Relaxed crystal structures

Ga2SeS2 (Imm2), relaxed in r2SCAN+rVV10:
{"group": "Imm2", "cell": {"a": 3.685, "b": 11.354, "c": 5.356}, "sites": [["Ga", "4d", 0, 0.1617, 0], ["Se", "2a", 0, 0, 0.2653], ["S", "4d", 0, 0.3334, 0.2354]]}

Ga2S3 (Cc), relaxed in r2SCAN+rVV10:
{"group": "Cc", "cell": {"a": 11.126, "b": 6.4, "c": 7.025, "beta": 121.02}, "sites": [["Ga", "4a", 0.125, 0.0974, 0.38], ["Ga", "4a", 0.4663, 0.0676, 0.3889], ["S", "4a", -0.0068, 0.0841, -0.0033], ["S", "4a", 0.3289, 0.0925, 0.0048], ["S", "4a", 0.6713, 0.0862, 0.0225]]}

Ga2S3 (Cmc21), relaxed in r2SCAN+rVV10:
{"group": "Cmc2_1", "cell": {"a": 3.632, "b": 18.583, "c": 5.93}, "sites": [["Ga", "4a", 0, 0.3314, 0.258], ["Ga", "4a", 0, 0.8809, 0.8132], ["S", "4a", 0, 0.7741, 0.0131], ["S", "4a", 0, 0.8919, 0.4389], ["S", "4a", 0, 0.4327, -0.0217]]}

ScGaS3 (Cmc21), relaxed in r2SCAN+rVV10:
{"group": "Cmc2_1", "cell": {"a": 3.702, "b": 19.232, "c": 6.102}, "sites": [["Sc", "4a", 0, 0.3319, 0.258], ["Ga", "4a", 0, 0.8869, 0.8287], ["S", "4a", 0, 0.7791, 0.0047], ["S", "4a", 0, 0.8914, 0.4643], ["S", "4a", 0, 0.4371, -0.0157]]}

CdGa2S4 (I-42m), relaxed in r2SCAN+rVV10:
{"group": "I-42m", "cell": {"a": 5.199, "c": 11.476}, "sites": [["Cd", "2a", 0, 0, 0], ["Ga", "4d", 0, 0.5, 0.25], ["S", "8i", 0.2741, 0.2741, 0.1315]]}

Cd4In3Ga5S16 (P-4), relaxed in r2SCAN+rVV10:
{"group": "P-4", "cell": {"a": 5.628, "c": 20.876}, "sites": [["In", "1a", 0, 0, 0], ["In", "2g", 0, 0.5, 0.1336], ["Cd", "2g", 0, 0.5, 0.8636], ["Cd", "2g", 0, 0.5, 0.382], ["Ga", "2f", 0.5, 0.5, 0.2607], ["Ga", "2g", 0, 0.5, 0.6202], ["Ga", "1b", 0, 0, 0.5], ["S", "4h", 0.7393, 0.7333, 0.0624], ["S", "4h", 0.2421, 0.7422, 0.2072], ["S", "4h", 0.2695, 0.2351, 0.3154], ["S", "4h", 0.2693, 0.7731, 0.4459]]}
